Relaxed surfaces of CRe7N2 (P63/mmc)

Miller indices refer to the conventional cell with roughly a = 2.8 Å, c = 33.8 Å. A slab's termination, or an adsorbate's site, needn't be the most stable one. Unless it was free, the lattice is the bulk crystal's, which may come from another functional.

A (0001) slab with N2Re3 beyond the crystal's formula (C2N6Re17), relaxed in r2SCAN:
25
Lattice="2.8392 0 0 -1.4196 2.4588 0 0 0 55.2454" pbc="T T F"
N 1.42 0.82 7.456
Re 0 0 8.545
Re 1.42 0.82 10.795
Re 0 0 12.913
N 1.42 0.82 14.285
Re 0 0 15.735
Re 1.42 0.82 17.809
C 0 0 19.196
Re 0 1.639 20.566
Re 0 0 22.648
N 0 1.639 24.11
Re 0 0 25.473
Re 0 1.639 27.623
Re 0 0 29.773
N 0 1.639 31.135
Re 0 0 32.597
Re 0 1.639 34.68
C 0 0 36.049
Re 1.42 0.82 37.436
Re 0 0 39.51
N 1.42 0.82 40.96
Re 0 0 42.332
Re 1.42 0.82 44.45
Re 0 0 46.701
N 1.42 0.82 47.789

A (0001) slab with N2Re6 beyond the crystal's formula (C4N10Re34), relaxed in r2SCAN:
48
Lattice="2.8392 0 0 0 4.9176 0 0 0 55.2454" pbc="T T F"
N 1.42 3.967 7.566
Re 0 0.011 8.559
Re 1.42 2.398 8.663
Re 0 1.686 10.808
Re 1.42 4.073 10.752
Re 0 0.001 12.908
Re 1.42 2.473 12.924
N 0 1.644 14.302
N 1.42 4.105 14.27
Re 0 0.003 15.736
Re 1.42 2.468 15.741
Re 0 1.647 17.82
Re 1.42 4.106 17.815
C 0 0.009 19.199
C 1.42 2.466 19.193
Re 1.42 0.827 20.571
Re 0 3.286 20.572
Re 0 0.008 22.652
Re 1.42 2.468 22.651
N 1.42 0.827 24.108
N 0 3.285 24.113
Re 0 0.007 25.474
Re 1.42 2.466 25.473
Re 1.42 0.825 27.623
Re 0 3.285 27.623
Re 0 0.007 29.772
Re 1.42 2.466 29.772
N 1.42 0.827 31.137
N 0 3.285 31.133
Re 0 0.008 32.593
Re 1.42 2.468 32.595
Re 1.42 0.827 34.675
Re 0 3.286 34.674
C 0 0.009 36.046
C 1.42 2.466 36.052
Re 0 1.647 37.426
Re 1.42 4.106 37.43
Re 0 0.003 39.509
Re 1.42 2.468 39.505
N 0 1.644 40.943
N 1.42 4.105 40.976
Re 0 0.001 42.338
Re 1.42 2.473 42.322
Re 0 1.686 44.437
Re 1.42 4.073 44.493
Re 1.42 2.398 46.582
Re 0 0.011 46.686
N 1.42 3.967 47.68

A (0001) slab with CN2Re4 beyond the crystal's formula (C3N6Re18), relaxed in r2SCAN:
27
Lattice="2.8392 0 0 -1.4196 2.4588 0 0 0 58.0466" pbc="T T F"
N 1.42 0.82 7.474
Re 0 0 8.599
Re 1.42 0.82 10.799
C 0 0 12.154
Re 0 1.639 13.548
Re 0 0 15.627
N 0 1.639 17.078
Re 0 0 18.447
Re 0 1.639 20.592
Re 0 0 22.744
N 0 1.639 24.108
Re 0 0 25.567
Re 0 1.639 27.647
C 0 0 29.023
Re 1.42 0.82 30.4
Re 0 0 32.48
N 1.42 0.82 33.938
Re 0 0 35.303
Re 1.42 0.82 37.455
Re 0 0 39.6
N 1.42 0.82 40.969
Re 0 0 42.419
Re 1.42 0.82 44.498
C 0 0 45.892
Re 0 1.639 47.248
Re 0 0 49.447
N 0 1.639 50.573
